Relaxed structures from a DFT study of these cases:
- MoO2Cl2 adsorbed on a full inhibitor layer of hexanethiol (bound by HexSH → C6H13* + S* + ½ H2; 2.6 per nm²) on bare Mo(110)
- the reaction MoO2Cl2 → MoOCl2* + O* at a full inhibitor layer of hexanethiol (bound by HexSH → C6H13* + S* + ½ H2; 2.6 per nm²) on bare Mo(110)
- the reaction MoO2Cl2 → MoO2Cl* + Cl* at a full inhibitor layer of hexanethiol (bound by HexSH → C6H13* + S* + ½ H2; 2.6 per nm²) on bare Mo(110)
- the reaction [S]* + MoO2Cl2 → Cl* + [S]MoO2Cl* at a full inhibitor layer of hexanethiol (bound by HexSH → C6H13* + S* + ½ H2; 2.6 per nm²) on bare Mo(110)
- MoO2Cl2 adsorbed on a full inhibitor layer of hexanethiol (bound by HexSH → C6H13* + S* + ½ H2; 2.6 per nm²), less one molecule per cell, on bare Mo(110)
- the reaction MoO2Cl2 → MoO2Cl* + Cl* at a full inhibitor layer of hexanethiol (bound by HexSH → C6H13* + S* + ½ H2; 2.6 per nm²), less one molecule per cell, on bare Mo(110)

They can include metastable forms and reference structures, such as a clean host or a free molecule. Learned potentials proposed many of the starting structures, and made any amorphous part.

A slab (C24Cl2H52Mo89O2S4), relaxed in r2SCAN+rVV10 with the first 44 atoms held:
173
Lattice="12.9631 0 0 -6.1003 11.8623 0 0 0 27.5" pbc="T T F"
Mo 6.482 0 6
Mo 9.15 0.539 6
Mo 11.819 1.078 6
Mo 1.525 1.618 6
Mo 4.194 2.157 6
Mo 6.863 2.696 6
Mo 9.532 3.235 6
Mo -0.762 3.774 6
Mo 1.906 4.314 6
Mo 4.575 4.853 6
Mo 7.244 5.392 6
Mo -3.05 5.931 6
Mo -0.381 6.47 6
Mo 2.288 7.01 6
Mo 4.957 7.549 6
Mo 7.625 8.088 6
Mo -2.669 8.627 6
Mo 0 9.166 6
Mo 2.669 9.706 6
Mo 5.338 10.245 6
Mo -4.957 10.784 6
Mo -2.288 11.323 6
Mo 0 0 8.223
Mo 2.669 0.539 8.223
Mo 5.338 1.078 8.223
Mo 8.007 1.618 8.223
Mo 10.676 2.157 8.223
Mo 0.381 2.696 8.223
Mo 3.05 3.235 8.223
Mo 5.719 3.774 8.223
Mo 8.388 4.314 8.223
Mo -1.906 4.853 8.223
Mo 0.763 5.392 8.223
Mo 3.431 5.931 8.223
Mo 6.1 6.47 8.223
Mo 8.769 7.01 8.223
Mo -1.525 7.549 8.223
Mo 1.144 8.088 8.223
Mo 3.813 8.627 8.223
Mo 6.482 9.166 8.223
Mo -3.813 9.706 8.223
Mo -1.144 10.245 8.223
Mo 1.525 10.784 8.223
Mo 4.194 11.323 8.223
Mo 11.841 1.102 10.418
Mo 4.191 2.157 10.445
Mo 6.919 2.668 10.419
Mo 4.598 4.835 10.42
Mo -0.364 6.449 10.411
Mo 2.263 7.022 10.418
Mo 4.944 7.53 10.45
Mo -2.669 8.64 10.45
Mo -0.04 9.201 10.386
Mo -4.974 10.796 10.444
Mo 0.359 11.86 10.436
Mo 9.159 0.531 10.462
Mo 1.524 1.638 10.476
Mo 9.551 3.242 10.458
Mo -0.743 3.783 10.489
Mo 1.917 4.31 10.522
Mo 7.239 5.394 10.49
Mo 9.909 5.928 10.495
Mo 7.608 8.085 10.515
Mo 2.664 9.708 10.479
Mo 5.327 10.209 10.488
Mo -2.322 11.329 10.469
Mo 5.664 3.679 12.534
Mo -1.484 7.597 12.526
Mo 1.06 8.078 12.517
Mo 2.732 0.541 12.607
Mo 5.361 1.119 12.555
Mo 8.013 1.633 12.647
Mo 10.658 2.189 12.586
Mo 3.477 5.962 12.603
Mo 1.529 10.754 12.605
Mo 4.255 11.405 12.583
Mo -6.069 11.833 12.58
Mo 0.399 2.662 12.704
Mo 3.043 3.253 12.707
Mo 8.384 4.275 12.697
Mo -1.848 4.919 12.694
Mo 0.792 5.393 12.727
Mo 8.775 6.981 12.65
Mo 3.792 8.582 12.707
Mo 6.434 9.151 12.681
Mo -3.881 9.717 12.683
Mo -1.085 10.304 12.69
Mo 6.091 6.388 12.756
O 7.715 5.875 14.046
S 2.08 6.981 14.338
S -2.859 8.203 14.347
S 3.139 10.26 14.342
C 4.483 0.072 14.405
C 9.041 2.579 14.37
S 4.744 4.866 14.378
C 7.378 10.296 14.411
C 1.354 3.648 14.479
H -0.095 1.936 14.554
H 10.131 2.402 14.623
H 5.763 8.783 14.647
H 3.418 0.227 14.719
H 7.737 0.815 14.665
H 4.979 1.037 14.693
H 8.886 3.612 14.744
H -0.858 9.838 14.728
H -4.524 10.296 14.75
H 7.015 11.328 14.68
H 2.405 3.471 14.809
H 1.154 4.69 14.811
C 0.426 2.715 15.23
C 6.617 9.263 15.23
C 8.188 1.674 15.253
Cl -1.882 5.212 15.279
C -0.994 10.829 15.259
H 7.294 8.443 15.461
H 0.034 11.115 15.491
H 7.338 2.251 15.623
H -0.414 3.288 15.616
Mo 8.971 6.352 15.563
H 1.64 1.067 15.925
H 4.626 7.416 15.9
H 9.875 0.582 16.016
H -2.775 10.247 16.344
H 5.198 10.477 16.31
C 8.977 1.071 16.412
C 1.066 1.899 16.35
C 6.004 9.769 16.536
H -1.12 8.413 16.556
C -1.721 10.471 16.553
H 3.498 8.509 16.668
H 1.844 11.066 16.67
H 12.303 0.699 16.825
Cl 8.084 4.52 16.821
O 8.709 7.444 16.806
H 1.789 2.536 16.87
C 4.343 7.841 16.871
H 9.313 1.913 17.027
H 6.788 10.327 17.058
C -1.069 9.275 17.234
H -1.706 11.349 17.212
C 8.202 0.084 17.271
C 0.028 1.376 17.342
H 11.459 2.914 17.351
H 3.074 6.151 17.354
C 5.501 8.647 17.443
H -0.001 9.479 17.381
H 7.256 0.534 17.6
H 6.337 7.976 17.671
C 3.908 6.707 17.787
H 0.552 4.177 17.935
C -0.79 2.462 18.048
H 4.73 6.005 17.951
H 0.546 0.771 18.095
H 3.899 11.177 18.156
H -1.357 6.768 18.408
H -2.786 8.805 18.433
H 5.192 9.086 18.4
C 2.902 11.492 18.487
C -1.703 8.897 18.565
H 2.149 9.465 18.609
C 0.049 3.562 18.686
H 11.56 1.976 18.813
H 3.591 7.088 18.762
C -1.145 7.586 19.103
H 9.159 0.485 19.153
H -0.059 7.641 19.227
C 2.236 10.351 19.243
H 0.819 3.147 19.343
H -0.575 4.231 19.281
H -1.54 9.703 19.29
H 1.228 10.627 19.566
H -1.582 7.325 20.068
H 2.805 10.07 20.131

A slab (C24Cl2H52Mo89O2S4), relaxed in r2SCAN+rVV10 with the first 44 atoms held:
173
Lattice="12.9631 0 0 -6.1003 11.8623 0 0 0 27.5" pbc="T T F"
Mo 6.482 0 6
Mo 9.15 0.539 6
Mo 11.819 1.078 6
Mo 1.525 1.618 6
Mo 4.194 2.157 6
Mo 6.863 2.696 6
Mo 9.532 3.235 6
Mo -0.762 3.774 6
Mo 1.906 4.314 6
Mo 4.575 4.853 6
Mo 7.244 5.392 6
Mo -3.05 5.931 6
Mo -0.381 6.47 6
Mo 2.288 7.01 6
Mo 4.957 7.549 6
Mo 7.625 8.088 6
Mo -2.669 8.627 6
Mo 0 9.166 6
Mo 2.669 9.706 6
Mo 5.338 10.245 6
Mo -4.957 10.784 6
Mo -2.288 11.323 6
Mo 0 0 8.223
Mo 2.669 0.539 8.223
Mo 5.338 1.078 8.223
Mo 8.007 1.618 8.223
Mo 10.676 2.157 8.223
Mo 0.381 2.696 8.223
Mo 3.05 3.235 8.223
Mo 5.719 3.774 8.223
Mo 8.388 4.314 8.223
Mo -1.906 4.853 8.223
Mo 0.763 5.392 8.223
Mo 3.431 5.931 8.223
Mo 6.1 6.47 8.223
Mo 8.769 7.01 8.223
Mo -1.525 7.549 8.223
Mo 1.144 8.088 8.223
Mo 3.813 8.627 8.223
Mo 6.482 9.166 8.223
Mo -3.813 9.706 8.223
Mo -1.144 10.245 8.223
Mo 1.525 10.784 8.223
Mo 4.194 11.323 8.223
Mo 11.849 1.089 10.42
Mo 1.507 1.605 10.411
Mo 9.564 3.24 10.449
Mo 2.289 7.02 10.445
Mo 7.594 8.096 10.419
Mo -0.026 9.193 10.394
Mo -2.301 11.324 10.438
Mo 6.464 0.007 10.454
Mo 9.143 0.533 10.473
Mo 4.209 2.159 10.465
Mo 6.912 2.7 10.479
Mo -0.741 3.763 10.453
Mo 1.911 4.321 10.494
Mo 4.611 4.829 10.456
Mo 7.243 5.396 10.464
Mo 9.908 5.929 10.473
Mo -0.386 6.446 10.488
Mo 4.94 7.54 10.456
Mo -2.667 8.625 10.458
Mo 2.659 9.703 10.498
Mo 5.318 10.225 10.485
Mo -4.963 10.775 10.451
Mo 2.711 0.539 12.593
Mo 5.392 1.094 12.57
Mo 10.644 2.158 12.569
Mo 2.993 3.123 12.562
Mo 6.182 6.501 12.562
Mo 8.812 7.014 12.623
Mo -1.493 7.614 12.597
Mo 1.042 8.083 12.56
Mo -3.917 9.696 12.562
Mo 1.516 10.76 12.643
Mo 4.249 11.387 12.595
Mo -6.068 11.841 12.581
Mo 8.009 1.623 12.678
Mo 0.35 2.705 12.705
Mo 5.7 3.767 12.719
Mo 8.44 4.239 12.675
Mo -1.836 4.881 12.725
Mo 0.811 5.4 12.656
Mo 3.501 5.867 12.697
Mo 3.757 8.585 12.749
Mo 6.462 9.14 12.683
Mo -1.166 10.285 12.695
S 2.253 7.104 14.347
C -1.828 11.843 14.319
C 9.121 2.651 14.416
S -2.633 6.53 14.431
C 7.459 10.249 14.39
S 3.13 10.326 14.396
C -0.079 4.197 14.496
S 3.996 4.204 14.457
Cl 6.975 5.149 14.536
H 5.817 8.711 14.527
H -1.542 9.586 14.496
H 3.248 0.41 14.578
H 0.027 1.952 14.559
H 10.182 2.289 14.596
H -5.652 11.338 14.634
H 4.954 0.768 14.729
H -4.461 10.026 14.719
H 9.171 3.691 14.789
H -1.133 4.455 14.765
H 7.761 0.963 14.868
H 0.514 5.005 14.961
C -1.64 10.569 15.128
C 0.253 2.884 15.199
C 6.47 9.424 15.183
C 8.212 1.858 15.366
H 1.32 2.828 15.412
H 5.694 10.082 15.578
H 0.385 11.04 15.554
H 7.368 2.488 15.656
H 0.201 8.583 15.665
H -2.568 10.324 15.654
H 7.773 7.835 15.801
H 11.99 0.563 16.068
H 5.399 7.074 16.109
C -0.456 10.576 16.081
C 7.016 8.488 16.25
H 9.825 0.778 16.271
H 11.375 2.945 16.309
H 1.535 0.738 16.516
C -0.556 2.619 16.473
C -0.043 9.188 16.548
C 8.965 1.368 16.601
O 3.748 1.786 16.667
Mo 3.882 3.486 16.666
H -2.021 8.365 16.817
C -0.559 1.153 16.898
H -0.413 6.46 16.854
C 5.906 7.658 16.891
H -0.706 11.226 16.927
H 7.527 9.089 17.013
H 4.389 9.201 16.985
H 9.361 2.251 17.119
H 0.891 9.263 17.119
H 1.73 11.479 17.069
C 0.795 0.577 17.308
H -0.148 3.264 17.259
O 2.542 4.258 17.379
C -1.083 8.448 17.38
H -5.414 11.354 17.409
H 3.231 7.056 17.475
C 8.13 0.543 17.564
H 6.353 6.924 17.567
H 11.704 1.03 17.731
Cl 5.85 4.05 17.707
C 4.863 8.473 17.652
H 7.208 1.083 17.814
C -0.608 7.05 17.754
H -1.35 6.516 18.35
H 0.323 7.088 18.326
C 3.779 7.59 18.256
H -1.311 9.027 18.283
H 5.363 9.051 18.439
H 1.474 2.23 18.549
C 1.32 1.152 18.616
H 3.677 11.477 18.582
C 8.876 0.183 18.842
H 3.058 8.178 18.827
H 2.277 0.703 18.884
H 4.206 6.84 18.927
H 9.22 1.099 19.338
H 1.569 10.31 19.322
H 0.615 0.962 19.43
C 1.913 11.233 19.798
H 1.028 11.798 20.098
H 2.458 10.958 20.703

A slab (C24Cl2H52Mo89O2S4), relaxed in r2SCAN+rVV10 with the first 44 atoms held:
173
Lattice="12.9631 0 0 -6.1003 11.8623 0 0 0 27.5" pbc="T T F"
Mo 6.482 0 6
Mo 9.15 0.539 6
Mo 11.819 1.078 6
Mo 1.525 1.618 6
Mo 4.194 2.157 6
Mo 6.863 2.696 6
Mo 9.532 3.235 6
Mo -0.762 3.774 6
Mo 1.906 4.314 6
Mo 4.575 4.853 6
Mo 7.244 5.392 6
Mo -3.05 5.931 6
Mo -0.381 6.47 6
Mo 2.288 7.01 6
Mo 4.957 7.549 6
Mo 7.625 8.088 6
Mo -2.669 8.627 6
Mo 0 9.166 6
Mo 2.669 9.706 6
Mo 5.338 10.245 6
Mo -4.957 10.784 6
Mo -2.288 11.323 6
Mo 0 0 8.223
Mo 2.669 0.539 8.223
Mo 5.338 1.078 8.223
Mo 8.007 1.618 8.223
Mo 10.676 2.157 8.223
Mo 0.381 2.696 8.223
Mo 3.05 3.235 8.223
Mo 5.719 3.774 8.223
Mo 8.388 4.314 8.223
Mo -1.906 4.853 8.223
Mo 0.763 5.392 8.223
Mo 3.431 5.931 8.223
Mo 6.1 6.47 8.223
Mo 8.769 7.01 8.223
Mo -1.525 7.549 8.223
Mo 1.144 8.088 8.223
Mo 3.813 8.627 8.223
Mo 6.482 9.166 8.223
Mo -3.813 9.706 8.223
Mo -1.144 10.245 8.223
Mo 1.525 10.784 8.223
Mo 4.194 11.323 8.223
Mo 11.841 1.103 10.418
Mo 4.191 2.157 10.446
Mo 6.916 2.67 10.421
Mo 4.598 4.836 10.425
Mo -0.364 6.449 10.416
Mo 2.264 7.021 10.42
Mo 4.942 7.53 10.449
Mo -2.664 8.64 10.447
Mo -0.038 9.199 10.387
Mo -4.972 10.795 10.441
Mo 0.359 11.859 10.435
Mo 9.159 0.531 10.462
Mo 1.524 1.639 10.473
Mo 9.549 3.241 10.459
Mo -0.745 3.782 10.488
Mo 1.916 4.311 10.521
Mo 7.236 5.392 10.488
Mo 9.909 5.927 10.492
Mo 7.61 8.086 10.514
Mo 2.664 9.708 10.48
Mo 5.328 10.208 10.488
Mo -2.321 11.328 10.469
Mo 5.656 3.685 12.544
Mo -1.488 7.599 12.532
Mo 1.061 8.075 12.522
Mo 2.737 0.539 12.6
Mo 5.366 1.122 12.553
Mo 8.011 1.632 12.646
Mo 10.653 2.189 12.588
Mo 3.471 5.963 12.61
Mo 8.779 6.981 12.631
Mo 1.53 10.753 12.608
Mo 4.255 11.404 12.583
Mo -6.067 11.831 12.572
Mo 0.403 2.661 12.709
Mo 3.034 3.249 12.702
Mo 8.378 4.281 12.692
Mo -1.848 4.916 12.695
Mo 0.784 5.391 12.73
Mo 3.801 8.584 12.707
Mo 6.437 9.149 12.68
Mo -3.881 9.708 12.689
Mo -1.082 10.3 12.69
Mo 6.094 6.399 12.761
O 7.722 5.891 14.041
S 2.067 6.966 14.349
S 3.142 10.257 14.343
C 4.493 0.049 14.381
C 9.027 2.585 14.369
S 4.775 4.919 14.385
S -2.879 8.177 14.359
C 7.399 10.311 14.391
H -0.124 1.929 14.495
C 1.344 3.623 14.502
H 10.117 2.413 14.623
H 7.041 11.351 14.64
H 3.429 0.222 14.691
H 7.736 0.812 14.66
H 5.003 1.01 14.667
H 8.866 3.617 14.742
H 5.789 8.815 14.705
H -0.891 9.811 14.747
H -4.5 10.326 14.729
H 2.402 3.463 14.811
H 1.118 4.657 14.834
C 8.176 1.678 15.248
C 0.444 2.641 15.223
Cl -1.922 5.171 15.286
C 6.644 9.314 15.261
C -1.014 10.81 15.261
H 7.322 8.503 15.522
H 0.013 11.084 15.509
H 7.317 2.248 15.61
Mo 8.949 6.352 15.592
H -0.388 3.166 15.697
H 2.008 1.263 15.761
H 9.854 0.585 16.029
H 4.589 7.558 16.008
C 1.112 1.697 16.219
H 3.963 2.374 16.195
H -2.83 10.278 16.312
H 5.258 10.604 16.298
H 0.429 0.862 16.408
C 8.958 1.085 16.417
C 6.051 9.888 16.548
C -1.783 10.508 16.546
H -1.216 8.443 16.698
H 1.809 11.091 16.684
Cl 7.975 4.526 16.802
H 3.513 8.709 16.766
H 2.362 4.201 16.904
O 8.726 7.42 16.861
H 9.296 1.933 17.023
C 4.342 8.022 16.971
H 6.851 10.452 17.044
C 3.946 2.77 17.215
H -1.788 11.417 17.16
C 8.166 0.113 17.278
H 4.738 3.519 17.275
C -1.164 9.349 17.315
H 3.014 6.41 17.548
C 5.534 8.81 17.498
H -0.097 9.549 17.473
H 7.219 0.576 17.588
C 1.448 2.347 17.565
C 2.589 3.365 17.572
H 6.355 8.121 17.728
H 4.2 1.951 17.894
C 3.892 6.933 17.933
H 0.538 2.818 17.955
H 4.685 6.195 18.082
H 3.836 11.182 18.192
H 1.699 1.543 18.266
H 5.257 9.281 18.448
H -2.911 8.949 18.493
C 2.846 11.529 18.509
H 2.646 3.801 18.574
H -1.415 6.964 18.73
C -1.837 9.084 18.654
H 2.04 9.525 18.671
H 3.635 7.351 18.91
H 9.12 0.532 19.158
C -1.266 7.855 19.346
H -1.721 9.965 19.297
C 2.146 10.423 19.286
H -0.192 7.964 19.519
H 1.144 10.731 19.596
H 2.703 10.147 20.183
H -1.746 7.676 20.31

A slab (C24H52Mo88S4), relaxed in r2SCAN+rVV10 with the first 44 atoms held:
168
Lattice="12.9631 0 0 -6.1003 11.8623 0 0 0 27.5" pbc="T T F"
Mo 6.482 0 6
Mo 9.15 0.539 6
Mo 11.819 1.078 6
Mo 1.525 1.618 6
Mo 4.194 2.157 6
Mo 6.863 2.696 6
Mo 9.532 3.235 6
Mo -0.762 3.774 6
Mo 1.906 4.314 6
Mo 4.575 4.853 6
Mo 7.244 5.392 6
Mo -3.05 5.931 6
Mo -0.381 6.47 6
Mo 2.288 7.01 6
Mo 4.957 7.549 6
Mo 7.625 8.088 6
Mo -2.669 8.627 6
Mo 0 9.166 6
Mo 2.669 9.706 6
Mo 5.338 10.245 6
Mo -4.957 10.784 6
Mo -2.288 11.323 6
Mo 0 0 8.223
Mo 2.669 0.539 8.223
Mo 5.338 1.078 8.223
Mo 8.007 1.618 8.223
Mo 10.676 2.157 8.223
Mo 0.381 2.696 8.223
Mo 3.05 3.235 8.223
Mo 5.719 3.774 8.223
Mo 8.388 4.314 8.223
Mo -1.906 4.853 8.223
Mo 0.763 5.392 8.223
Mo 3.431 5.931 8.223
Mo 6.1 6.47 8.223
Mo 8.769 7.01 8.223
Mo -1.525 7.549 8.223
Mo 1.144 8.088 8.223
Mo 3.813 8.627 8.223
Mo 6.482 9.166 8.223
Mo -3.813 9.706 8.223
Mo -1.144 10.245 8.223
Mo 1.525 10.784 8.223
Mo 4.194 11.323 8.223
Mo 6.465 0.002 10.447
Mo 11.838 1.101 10.421
Mo 6.898 2.673 10.425
Mo 9.537 3.237 10.442
Mo 4.597 4.831 10.437
Mo 7.237 5.386 10.441
Mo -0.354 6.474 10.42
Mo 2.27 7.014 10.435
Mo -0.034 9.195 10.406
Mo -4.971 10.794 10.447
Mo 9.152 0.534 10.475
Mo 1.519 1.633 10.465
Mo 4.202 2.154 10.451
Mo -0.742 3.79 10.491
Mo 1.921 4.313 10.508
Mo -3.037 5.938 10.458
Mo 4.948 7.526 10.466
Mo 7.629 8.105 10.49
Mo -2.66 8.632 10.476
Mo 2.666 9.703 10.491
Mo 5.327 10.212 10.486
Mo -2.32 11.321 10.472
Mo 1.046 8.077 12.537
Mo 2.735 0.516 12.6
Mo 5.366 1.153 12.557
Mo 10.654 2.182 12.602
Mo 3.002 3.226 12.641
Mo 5.675 3.76 12.593
Mo 8.451 4.298 12.578
Mo -1.831 4.896 12.563
Mo 6.141 6.477 12.632
Mo 8.73 6.892 12.627
Mo -1.527 7.585 12.607
Mo 1.517 10.783 12.628
Mo 4.255 11.407 12.603
Mo -6.066 11.823 12.577
Mo 8.013 1.645 12.677
Mo 0.394 2.665 12.714
Mo 0.801 5.402 12.738
Mo 3.475 5.955 12.653
Mo 3.767 8.625 12.716
Mo 6.457 9.142 12.685
Mo -3.877 9.687 12.718
Mo -1.071 10.305 12.702
C 4.47 0.049 14.366
C 9.009 2.798 14.369
S 5.039 5.201 14.41
S 2.076 6.989 14.372
S -3.072 8.017 14.396
S 3.13 10.301 14.38
C 7.422 10.28 14.411
H -0.154 2.001 14.537
C 1.374 3.64 14.484
H 10.097 2.63 14.629
H 8.848 3.881 14.642
H 3.411 0.254 14.68
H 5.019 0.989 14.658
H 7.691 1.052 14.732
H -1.022 9.768 14.708
H -4.471 10.314 14.727
H 7.053 11.316 14.658
H 2.438 3.459 14.773
H 1.179 4.683 14.808
H 5.868 8.736 14.752
C 0.447 2.705 15.239
C -1.074 10.78 15.226
C 8.165 1.924 15.292
C 6.703 9.271 15.303
H -0.03 11 15.463
H 7.406 8.477 15.567
H 7.307 2.498 15.655
H -0.357 3.281 15.708
H 1.967 1.288 15.787
H 9.836 0.802 16.028
H 3.94 2.451 16.134
H 4.522 7.608 16.069
C 1.09 1.757 16.248
H -2.882 10.258 16.284
H 5.305 10.587 16.282
C 8.954 1.306 16.443
H 0.384 0.943 16.452
C -1.837 10.493 16.517
C 6.089 9.874 16.566
H 1.759 11.338 16.643
H -1.206 8.448 16.659
H 3.513 8.822 16.815
H 2.356 4.264 16.893
C 4.304 8.095 17.026
H 9.321 2.124 17.076
H 6.879 10.45 17.064
H -1.84 11.408 17.123
C 3.947 2.834 17.158
H 4.737 3.585 17.205
C 8.16 0.315 17.281
C -1.208 9.345 17.291
C 5.537 8.831 17.535
H -0.156 9.581 17.491
H 7.236 0.784 17.646
C 1.46 2.412 17.582
C 2.601 3.429 17.556
H 2.892 6.566 17.625
H 4.218 2.007 17.821
H 6.327 8.104 17.765
H 0.562 2.887 17.992
C 3.796 7.047 18.004
H 3.819 11.254 18.084
H 4.545 6.266 18.166
H 1.726 1.611 18.282
H -2.968 8.809 18.396
H 5.291 9.322 18.484
C 2.862 11.635 18.458
H 2.688 3.865 18.556
C -1.916 9.037 18.602
H 1.971 9.664 18.562
H -1.302 6.965 18.741
H 3.561 7.491 18.975
H 9.205 0.594 19.14
H -1.912 9.932 19.235
C 2.137 10.528 19.211
C -1.271 7.875 19.345
H -0.222 8.089 19.565
H 1.16 10.867 19.567
H 2.708 10.187 20.076
H -1.777 7.668 20.29

A slab (C24H52Mo88S4), relaxed in r2SCAN+rVV10 with the first 44 atoms held:
168
Lattice="12.9631 0 0 -6.1003 11.8623 0 0 0 27.5" pbc="T T F"
Mo 6.482 0 6
Mo 9.15 0.539 6
Mo 11.819 1.078 6
Mo 1.525 1.618 6
Mo 4.194 2.157 6
Mo 6.863 2.696 6
Mo 9.532 3.235 6
Mo -0.762 3.774 6
Mo 1.906 4.314 6
Mo 4.575 4.853 6
Mo 7.244 5.392 6
Mo -3.05 5.931 6
Mo -0.381 6.47 6
Mo 2.288 7.01 6
Mo 4.957 7.549 6
Mo 7.625 8.088 6
Mo -2.669 8.627 6
Mo 0 9.166 6
Mo 2.669 9.706 6
Mo 5.338 10.245 6
Mo -4.957 10.784 6
Mo -2.288 11.323 6
Mo 0 0 8.223
Mo 2.669 0.539 8.223
Mo 5.338 1.078 8.223
Mo 8.007 1.618 8.223
Mo 10.676 2.157 8.223
Mo 0.381 2.696 8.223
Mo 3.05 3.235 8.223
Mo 5.719 3.774 8.223
Mo 8.388 4.314 8.223
Mo -1.906 4.853 8.223
Mo 0.763 5.392 8.223
Mo 3.431 5.931 8.223
Mo 6.1 6.47 8.223
Mo 8.769 7.01 8.223
Mo -1.525 7.549 8.223
Mo 1.144 8.088 8.223
Mo 3.813 8.627 8.223
Mo 6.482 9.166 8.223
Mo -3.813 9.706 8.223
Mo -1.144 10.245 8.223
Mo 1.525 10.784 8.223
Mo 4.194 11.323 8.223
Mo 6.463 0.002 10.445
Mo 11.837 1.1 10.427
Mo 6.897 2.674 10.426
Mo 9.538 3.238 10.442
Mo 4.597 4.83 10.436
Mo 7.237 5.386 10.438
Mo -0.353 6.473 10.417
Mo 2.273 7.015 10.431
Mo -0.036 9.194 10.403
Mo -4.974 10.795 10.45
Mo 9.15 0.535 10.476
Mo 1.516 1.633 10.468
Mo 4.2 2.154 10.452
Mo -0.74 3.789 10.496
Mo 1.92 4.314 10.51
Mo -3.035 5.938 10.456
Mo 4.949 7.531 10.467
Mo 7.631 8.106 10.488
Mo -2.661 8.633 10.475
Mo 2.667 9.704 10.491
Mo 5.325 10.216 10.485
Mo -2.323 11.323 10.472
Mo 1.047 8.07 12.531
Mo 2.727 0.511 12.606
Mo 5.358 1.148 12.559
Mo 10.656 2.18 12.607
Mo 3.006 3.222 12.641
Mo 5.671 3.759 12.591
Mo 8.457 4.296 12.577
Mo -1.828 4.894 12.563
Mo 3.479 5.951 12.648
Mo 6.143 6.47 12.624
Mo 8.737 6.892 12.617
Mo -1.522 7.583 12.607
Mo 1.51 10.785 12.62
Mo 4.252 11.407 12.61
Mo -6.067 11.823 12.587
Mo 8.006 1.646 12.668
Mo 0.394 2.669 12.712
Mo 0.806 5.407 12.741
Mo 3.75 8.629 12.724
Mo 6.467 9.144 12.693
Mo -3.866 9.688 12.721
Mo -1.071 10.307 12.701
C 4.472 0.048 14.385
C 9.001 2.793 14.37
S 5.048 5.202 14.407
S 2.117 7.024 14.369
S -3.067 8.013 14.392
C 7.405 10.247 14.446
S 3.097 10.322 14.386
C 1.396 3.662 14.473
H 5.962 8.527 14.534
H -0.15 2.04 14.607
H 10.079 2.594 14.647
H 8.864 3.88 14.64
H 3.412 0.229 14.703
H 5.006 0.994 14.681
H 7.681 1.052 14.734
H -0.987 9.766 14.679
H 7.017 11.26 14.729
H 2.454 3.463 14.782
H 1.228 4.713 14.791
H -4.486 10.263 14.75
C 6.681 9.154 15.207
C -1.042 10.772 15.215
C 8.109 1.952 15.28
C 0.45 2.774 15.262
H 0.005 10.998 15.433
H 7.405 8.398 15.52
H 7.231 2.54 15.56
H -0.335 3.397 15.696
H 1.75 1.163 15.812
H 4.436 7.925 16.013
H 5.123 10.372 16.053
H 9.714 0.863 16.212
C 1.111 1.897 16.318
H -2.82 10.208 16.3
C 5.784 9.558 16.368
C 8.813 1.409 16.518
H -1.097 8.394 16.509
C -1.768 10.43 16.514
H 12.432 0.535 16.598
H 1.655 11.43 16.842
H 1.778 2.522 16.921
C 4.955 8.381 16.865
H 9.148 2.269 17.11
C 0.106 1.178 17.215
C -1.121 9.239 17.208
H 6.417 9.952 17.172
H -1.751 11.314 17.164
H 5.619 7.604 17.263
C 7.934 0.51 17.376
H 11.5 2.655 17.388
H -0.073 9.476 17.433
H 6.952 0.981 17.52
H 2.563 7.117 17.54
H 3.249 9.516 17.473
H 0.655 0.51 17.889
C 3.917 8.764 17.909
C -0.787 2.102 18.047
H -2.888 8.615 18.249
H 0.536 3.812 18.326
H -1.236 6.734 18.411
C 3.104 7.566 18.378
C -1.836 8.813 18.481
H 3.448 11.641 18.587
C 8.552 0.209 18.736
H 11.529 1.479 18.672
H 3.751 6.796 18.806
H 4.408 9.245 18.765
C -0.018 3.084 18.923
C -1.206 7.576 19.107
H 2.374 7.847 19.141
H 1.484 10.161 19.064
H -1.829 9.641 19.201
H 8.701 1.15 19.277
H -0.157 7.756 19.357
H 0.701 2.565 19.562
H -0.695 3.645 19.569
C 1.603 11.122 19.569
H 0.603 11.534 19.735
H -1.721 7.276 20.021
H 2.051 10.93 20.546
